Relaxed surfaces of Mg2SnSiAs4 (I-4)

Miller indices refer to the conventional cell with roughly a = 6.0 Å, c = 11.5 Å. A slab's termination, or an adsorbate's site, needn't be the most stable one. Unless it was free, the lattice is the bulk crystal's, which may come from another functional.

A (100) slab with O added as an adsorbate (12 As, 6 Mg, 1 O, 3 Si and 3 Sn atoms), relaxed in r2SCAN+rVV10 with the first 14 atoms held:
25
Lattice="5.98 0 0 0 11.2885 0 0 0 23.0751" pbc="T T F"
As 1.832 3.375 5.775
As 3.946 1.933 5.921
Sn 2.609 11.198 7.164
Si 0.016 2.741 7.345
Mg 2.667 5.162 7.431
Mg 0.51 9.233 7.691
As 4.694 4.261 8.654
As 1.299 1.455 8.828
As 1.665 7.184 8.8
As 4.27 9.84 8.847
Mg 2.99 2.839 10.288
Sn 0 5.81 10.288
Si 2.99 8.455 10.288
Mg 0 11.201 10.288
As 4.623 1.472 11.679
As 4.303 7.138 11.759
As 1.799 9.879 11.762
As 1.287 4.278 11.904
Mg 5.665 9.019 12.883
Si 5.91 2.73 13.129
Mg 3.32 5.109 13.14
Sn 3.698 11.04 13.394
O 1.171 1.844 13.734
As 4.352 3.442 14.807
As 2.55 1.701 14.945

A (100) slab with O added as an adsorbate (12 As, 6 Mg, 1 O, 3 Si and 3 Sn atoms), relaxed in r2SCAN+rVV10 with the first 14 atoms held:
25
Lattice="5.98 0 0 0 11.2885 0 0 0 23.0751" pbc="T T F"
As 1.832 3.375 5.775
As 3.946 1.933 5.921
Sn 2.609 11.198 7.164
Si 0.016 2.741 7.345
Mg 2.667 5.162 7.431
Mg 0.51 9.233 7.691
As 4.694 4.261 8.654
As 1.299 1.455 8.828
As 1.665 7.184 8.8
As 4.27 9.84 8.847
Mg 2.99 2.839 10.288
Sn 0 5.81 10.288
Si 2.99 8.455 10.288
Mg 0 11.201 10.288
As 1.711 9.847 11.723
As 4.607 1.42 11.773
As 1.412 4.288 11.837
As 4.284 7.154 11.806
Mg 5.442 9.244 12.821
Si 5.956 2.859 13.021
Mg 3.368 5.076 13.326
Sn 3.27 11.226 13.517
O 4.829 3.83 13.769
As 1.584 1.805 14.556
As 3.394 3.227 15.228

A (100) slab with O added as an adsorbate (12 As, 6 Mg, 1 O, 3 Si and 3 Sn atoms), relaxed in r2SCAN+rVV10 with the first 14 atoms held:
25
Lattice="5.98 0 0 0 11.2885 0 0 0 23.0751" pbc="T T F"
As 1.832 3.375 5.775
As 3.946 1.933 5.921
Sn 2.609 11.198 7.164
Si 0.016 2.741 7.345
Mg 2.667 5.162 7.431
Mg 0.51 9.233 7.691
As 4.694 4.261 8.654
As 1.299 1.455 8.828
As 1.665 7.184 8.8
As 4.27 9.84 8.847
Mg 2.99 2.839 10.288
Sn 0 5.81 10.288
Si 2.99 8.455 10.288
Mg 0 11.201 10.288
As 4.747 1.543 11.705
As 1.65 9.772 11.734
As 4.332 7.184 11.759
As 1.286 4.284 11.931
Mg 5.53 9.086 13.092
Sn 3.178 0.124 13.188
Mg 3.303 5.213 13.153
Si 5.941 2.813 13.268
O 4.396 10.172 14.061
As 1.992 1.997 14.693
As 4.125 3.433 14.831

A (100) slab with S added as an adsorbate (12 As, 6 Mg, 1 S, 3 Si and 3 Sn atoms), relaxed in r2SCAN+rVV10 with the first 14 atoms held:
25
Lattice="5.98 0 0 0 11.2885 0 0 0 23.0751" pbc="T T F"
As 1.832 3.375 5.775
As 3.946 1.933 5.921
Sn 2.609 11.198 7.164
Si 0.016 2.741 7.345
Mg 2.667 5.162 7.431
Mg 0.51 9.233 7.691
As 4.694 4.261 8.654
As 1.299 1.455 8.828
As 1.665 7.184 8.8
As 4.27 9.84 8.847
Mg 2.99 2.839 10.288
Sn 0 5.81 10.288
Si 2.99 8.455 10.288
Mg 0 11.201 10.288
As 4.707 1.491 11.746
As 1.672 9.787 11.734
As 4.327 7.185 11.753
As 1.265 4.274 11.928
Mg 5.621 9.001 13.107
Mg 3.251 5.254 13.172
Sn 3.123 0.142 13.28
Si 5.887 2.828 13.274
As 1.912 2.039 14.698
As 4.069 3.459 14.827
S 4.439 10.108 14.785

A (100) slab with S added as an adsorbate (12 As, 6 Mg, 1 S, 3 Si and 3 Sn atoms), relaxed in r2SCAN+rVV10 with the first 14 atoms held:
25
Lattice="5.98 0 0 0 11.2885 0 0 0 23.0751" pbc="T T F"
As 1.832 3.375 5.775
As 3.946 1.933 5.921
Sn 2.609 11.198 7.164
Si 0.016 2.741 7.345
Mg 2.667 5.162 7.431
Mg 0.51 9.233 7.691
As 4.694 4.261 8.654
As 1.299 1.455 8.828
As 1.665 7.184 8.8
As 4.27 9.84 8.847
Mg 2.99 2.839 10.288
Sn 0 5.81 10.288
Si 2.99 8.455 10.288
Mg 0 11.201 10.288
As 4.74 1.539 11.734
As 4.361 7.257 11.715
As 1.344 4.322 11.866
As 1.839 9.826 11.898
Si 5.892 2.972 13.189
Mg 5.305 9.154 13.226
Mg 2.814 5.857 13.285
Sn 3.465 0.131 13.516
S 1.558 8.323 13.628
As 2.018 2.2 14.633
As 3.998 3.763 14.6

A (100) slab (12 As, 6 Mg, 3 Si and 3 Sn atoms), relaxed in r2SCAN+rVV10 with the first 14 atoms held:
24
Lattice="5.98 0 0 0 11.2885 0 0 0 23.0751" pbc="T T F"
As 1.832 3.375 5.775
As 3.946 1.933 5.921
Sn 2.609 11.198 7.164
Si 0.016 2.741 7.345
Mg 2.667 5.162 7.431
Mg 0.51 9.233 7.691
As 4.694 4.261 8.654
As 1.299 1.455 8.828
As 1.665 7.184 8.8
As 4.27 9.84 8.847
Mg 2.99 2.839 10.288
Sn 0 5.81 10.288
Si 2.99 8.455 10.288
Mg 0 11.201 10.288
As 4.685 1.463 11.747
As 1.709 9.838 11.729
As 4.313 7.178 11.774
As 1.287 4.264 11.922
Mg 5.475 9.218 12.889
Si 5.97 2.745 13.235
Mg 3.31 5.162 13.152
Sn 3.379 11.194 13.401
As 2.04 1.924 14.652
As 4.151 3.377 14.803
